Relaxed crystal structures

SrSnO3 (Imma), relaxed in r2SCANh:
{"group": "Imma", "cell": {"a": 5.701, "b": 8.026, "c": 5.743}, "sites": [["Sr", "4e", 0, 0.25, 0.5069], ["Sn", "4a", 0, 0, 0], ["O", "4e", 0, 0.25, 0.0716], ["O", "8g", 0.25, -0.039, 0.25]]}

SrSnO3 (R-3), relaxed in r2SCANh:
{"group": "R-3", "cell": {"a": 5.591, "c": 16.166}, "sites": [["Sr", "6c", 0, 0, 0.3662], ["Sn", "6c", 0, 0, 0.1579], ["O", "18f", 0.319, 0.0543, 0.2391]]}

ThSn2O6 (C2/m), relaxed in r2SCANh:
{"group": "C2/m", "cell": {"a": 10.438, "b": 3.945, "c": 7.254, "beta": 120.14}, "sites": [["Th", "2a", 0, 0, 0], ["Sn", "4i", 0.826, 0, 0.3983], ["O", "4i", 0.9806, 0, 0.3083], ["O", "4i", 0.6463, 0, 0.1069], ["O", "4i", 0.2753, 0, 0.405]]}

ThSn2O6 (P-31m), relaxed in r2SCANh:
{"group": "P-31m", "cell": {"a": 5.349, "c": 5.013}, "sites": [["Th", "1a", 0, 0, 0], ["Sn", "2d", "1/3", "2/3", 0.5], ["O", "6k", 0.3548, 0, 0.2764]]}

HfSn2O6 (P-31m), relaxed in r2SCANh:
{"group": "P-31m", "cell": {"a": 5.239, "c": 4.539}, "sites": [["Hf", "1a", 0, 0, 0], ["Sn", "2d", "1/3", "2/3", 0.5], ["O", "6k", 0.3346, 0, 0.2588]]}

SnO2 (P-31m), relaxed in r2SCANh:
{"group": "P-31m", "cell": {"a": 5.245, "c": 4.429}, "sites": [["Sn", "1a", 0, 0, 0], ["Sn", "2d", "1/3", "2/3", 0.5], ["O", "6k", 0.3345, 0, 0.2553]]}

MgSnO3 (R3c), relaxed in r2SCANh:
{"group": "R3c", "cell": {"a": 5.221, "c": 13.994}, "sites": [["Mg", "6a", 0, 0, 0.286], ["Sn", "6a", 0, 0, -0.0051], ["O", "18b", 0.0359, 0.3627, 0.0602]]}

TiSnO3 (R-3), relaxed in r2SCANh:
{"group": "R-3", "cell": {"a": 5.058, "c": 21.797}, "sites": [["Sn", "6c", 0, 0, 0.3994], ["Ti", "6c", 0, 0, 0.1697], ["O", "18f", 0.3339, 0.0218, 0.2154]]}
